Relaxed point defects in ScS2Ag (P3m1)

Each is one defect in a periodic cell, named by the atoms that it adds and removes. Nearby atoms may have rearranged, and its site needn't be the most stable one. Unless it was free, the lattice is the bulk crystal's, which may come from another functional.

S in place of one Sc atom (Ag12S25Sc11, charge -1), loosely relaxed in r2SCAN:
48
Lattice="7.5596 0 -6.7509 -3.7798 6.5468 -6.7509 3.7798 6.5468 6.7509" pbc="T T T"
Ag 1.362 7.13 -10.367
S 3.678 4.428 -8.145
S 1.857 7.619 -8.056
S 5.611 7.653 -8.11
Sc 5.638 3.235 -7.051
Sc 3.779 6.559 -6.752
Sc 7.537 6.604 -6.779
Sc 5.669 9.874 -6.827
Sc 1.841 9.795 -6.728
Sc 0.084 6.418 -6.566
S 7.605 1.986 -5.714
S 3.883 2.193 -5.381
S 5.689 5.37 -5.386
S -1.93 5.46 -5.36
S 5.605 12.017 -5.416
S -0.116 8.736 -5.342
S 3.737 8.711 -5.268
S 7.495 8.754 -5.286
S 1.988 5.4 -5.2
Ag -0.15 4.455 -3.917
Ag 3.923 4.248 -3.773
Ag 5.63 7.538 -3.79
Ag 1.742 7.679 -3.779
Ag 7.433 11.211 -3.823
Ag -1.385 7.222 -3.655
Ag 4.119 10.872 -3.715
Ag 7.547 5.204 -3.615
Ag 0.613 10.488 -3.643
S 8.944 7.746 -1.628
S 2.307 1.118 -1.453
S -0.04 4.504 -1.499
S 7.474 4.296 -1.381
S 3.819 4.415 -1.374
S -0.046 10.857 -1.384
S 5.538 7.621 -1.35
S 1.867 7.665 -1.342
S 3.782 10.89 -1.307
S 0.239 1.082 -0.841
Sc 1.814 3.345 -0.254
Sc 7.51 6.491 -0.069
Sc 3.711 6.555 0.037
Sc 5.657 9.76 0.002
Sc 1.782 9.89 -0.04
S 1.844 5.337 1.377
S 5.62 5.437 1.463
S 3.809 8.694 1.536
Ag 1.879 7.494 2.782
Ag 5.838 7.65 2.87

S in place of one Sc atom (Ag12S25Sc11, charge -3), loosely relaxed in r2SCAN:
48
Lattice="7.5596 0 -6.7509 -3.7798 6.5468 -6.7509 3.7798 6.5468 6.7509" pbc="T T T"
Ag 2.338 7.394 -10.666
Ag 3.868 4.763 -10.547
Ag 5.34 7.378 -10.516
S 1.967 7.646 -8.217
S 3.812 4.374 -8.128
S 5.728 7.596 -8.124
Sc 0.018 6.541 -6.913
Sc 5.781 3.088 -6.814
Sc 1.956 3.269 -6.791
Sc 3.793 6.514 -6.826
Sc 5.761 9.837 -6.807
S -1.861 5.474 -5.466
S 5.694 5.414 -5.362
S 3.788 8.636 -5.378
S 0.074 8.664 -5.395
S 3.855 2.186 -5.318
S 1.918 5.447 -5.342
S 7.541 8.696 -5.311
S 7.711 2.504 -5.078
S 5.455 11.744 -5.054
Ag 3.743 4.453 -3.811
Ag 5.6 7.44 -3.761
Ag 1.937 7.73 -3.765
Ag -0.529 4.665 -3.652
Ag 7.622 4.679 -3.719
Ag 0.625 10.503 -3.709
Ag 3.593 10.634 -3.726
S 8.845 7.952 -1.918
S 2.082 1.139 -1.482
S 0.073 4.295 -1.391
S 3.839 4.374 -1.397
S 0.008 10.799 -1.419
S 3.809 10.85 -1.357
S 7.646 4.399 -1.338
S 1.917 7.587 -1.349
S 5.664 7.62 -1.342
S 10.202 7.254 -0.562
Sc 1.947 3.149 -0.081
Sc 5.714 3.267 -0.099
Sc 1.841 9.847 -0.06
Sc 0.043 6.49 -0.007
Sc 3.819 6.547 -0.016
Sc 7.793 6.562 -0.003
S 1.991 5.391 1.37
S 5.697 5.442 1.388
S 3.866 8.766 1.42
Ag 2.016 7.554 2.578
Ag 5.715 7.618 2.878

S in place of one Sc atom (Ag12S25Sc11, charge -2, atomic moments summing to 0.7 μB), loosely relaxed in r2SCAN:
48
Lattice="7.5596 0 -6.7509 -3.7798 6.5468 -6.7509 3.7798 6.5468 6.7509" pbc="T T T"
Ag 2.355 7.382 -10.659
Ag 5.359 7.385 -10.553
Ag 3.877 4.741 -10.536
S 1.965 7.646 -8.216
S 5.721 7.594 -8.15
S 3.825 4.345 -8.117
Sc 0 6.56 -6.919
Sc 5.778 9.815 -6.866
Sc 1.943 3.267 -6.774
Sc 3.789 6.508 -6.828
Sc 5.759 3.138 -6.748
S -1.873 5.472 -5.472
S 1.908 5.459 -5.354
S 0.053 8.676 -5.407
S 3.81 8.669 -5.394
S 3.842 2.19 -5.291
S 5.693 5.438 -5.349
S 7.547 8.7 -5.328
S 7.678 2.519 -5.073
S 5.449 11.753 -5.044
Ag 3.724 4.47 -3.825
Ag 5.632 7.473 -3.759
Ag 1.959 7.672 -3.803
Ag -0.55 4.649 -3.653
Ag 7.657 4.725 -3.732
Ag 0.637 10.447 -3.702
Ag 3.61 10.589 -3.728
S 8.961 7.901 -1.846
S 2.045 1.137 -1.485
S 0.046 4.281 -1.388
S 3.851 4.391 -1.413
S 7.639 4.409 -1.35
S 1.919 7.594 -1.376
S 0.013 10.83 -1.434
S 3.822 10.869 -1.368
S 5.685 7.63 -1.339
S 10.214 7.207 -0.408
Sc 1.972 3.173 -0.144
Sc 5.707 3.267 -0.106
Sc 1.842 9.849 -0.079
Sc 0.047 6.496 -0.036
Sc 3.819 6.562 -0.027
Sc 7.727 6.558 0.044
S 1.977 5.374 1.361
S 5.687 5.433 1.401
S 3.845 8.765 1.415
Ag 1.994 7.538 2.601
Ag 5.695 7.626 2.872
